Relaxed structures from a DFT study of the reaction SiH2I2* → SiHI2* + H* on Si-terminated C54-TiSi2(111) precovered with 17.6 Ti per nm²

They can include metastable forms and reference structures, such as a clean host or a free molecule. Learned potentials proposed many of the starting structures, and made any amorphous part.

A slab (Si48Ti48, net moment 4.6 μB), relaxed in rev-vdW-DF2 with the first 30 atoms held:
96
Lattice="11.8869 0 0 -3.2621 11.4608 0 0 0 30" pbc="T T F"
Si 0.07 2.651 6
Si 6.014 2.651 6
Si 2.945 6.471 6
Si 8.889 6.471 6
Si -0.123 10.292 6
Si 5.82 10.292 6
Si 3.042 1.896 6.934
Si 8.986 1.896 6.934
Si -0.026 5.716 6.934
Si 5.917 5.716 6.934
Si 2.849 9.536 6.934
Si 8.792 9.536 6.934
Ti 5.072 0.384 7.256
Ti 11.016 0.384 7.256
Ti 2.004 4.204 7.256
Ti 7.947 4.204 7.256
Ti -1.065 8.024 7.256
Ti 4.879 8.024 7.256
Ti -0.968 3.448 8.19
Ti 4.975 3.448 8.19
Ti 1.907 7.269 8.19
Ti 7.85 7.269 8.19
Ti -1.162 11.089 8.19
Ti 4.782 11.089 8.19
Si 1.062 1.936 8.512
Si 7.005 1.936 8.512
Si 3.937 5.757 8.512
Si 9.88 5.757 8.512
Si 0.868 9.577 8.512
Si 6.812 9.577 8.512
Si 4.022 1.173 9.432
Si 9.966 1.173 9.432
Si 0.954 4.994 9.432
Si 6.897 4.994 9.432
Si -2.115 8.813 9.432
Si 3.828 8.813 9.432
Si 2.955 3.419 9.718
Si 8.899 3.419 9.718
Si -0.113 7.239 9.718
Si 5.83 7.239 9.718
Si 2.762 11.06 9.719
Si 8.705 11.059 9.718
Si -0.075 2.704 10.727
Si 5.868 2.703 10.727
Si 2.799 6.524 10.726
Si 8.742 6.524 10.728
Si -0.27 10.343 10.728
Si 5.674 10.345 10.727
Ti 1.969 1.209 11.011
Ti 7.913 1.21 11.011
Ti -1.099 5.03 11.011
Ti 4.844 5.03 11.011
Ti 1.776 8.85 11.012
Ti 7.718 8.85 11.01
Ti 4.935 0.365 11.857
Ti 10.879 0.366 11.857
Ti 1.867 4.187 11.856
Ti 7.809 4.186 11.856
Ti -1.202 8.005 11.857
Ti 4.741 8.006 11.857
Si 4.008 2.713 12.351
Si 9.952 2.714 12.351
Si 0.941 6.535 12.352
Si 6.882 6.532 12.351
Si -2.13 10.351 12.35
Si 3.815 10.354 12.351
Si 0.663 2.089 13.289
Si 6.606 2.087 13.289
Si 3.538 5.907 13.289
Si 9.48 5.906 13.29
Si 0.468 9.725 13.288
Si 6.412 9.729 13.288
Ti 2.791 0.668 13.623
Ti 8.734 0.671 13.623
Ti -0.278 4.492 13.622
Ti 5.666 4.491 13.624
Ti 2.599 8.31 13.624
Ti 8.538 8.309 13.621
Ti 2.591 3.581 14.325
Ti 8.533 3.581 14.327
Ti -0.479 7.4 14.328
Ti 5.466 7.403 14.326
Ti 2.397 11.222 14.326
Ti 8.341 11.223 14.325
Ti 4.64 2.205 14.96
Ti 10.584 2.207 14.961
Ti 1.571 6.026 14.96
Ti 7.516 6.027 14.962
Ti -1.5 9.845 14.958
Ti 4.447 9.848 14.961
Ti 1.462 1.411 15.702
Ti 7.403 1.41 15.702
Ti 4.333 5.229 15.702
Ti 10.277 5.227 15.702
Ti 1.264 9.049 15.703
Ti 7.209 9.052 15.701
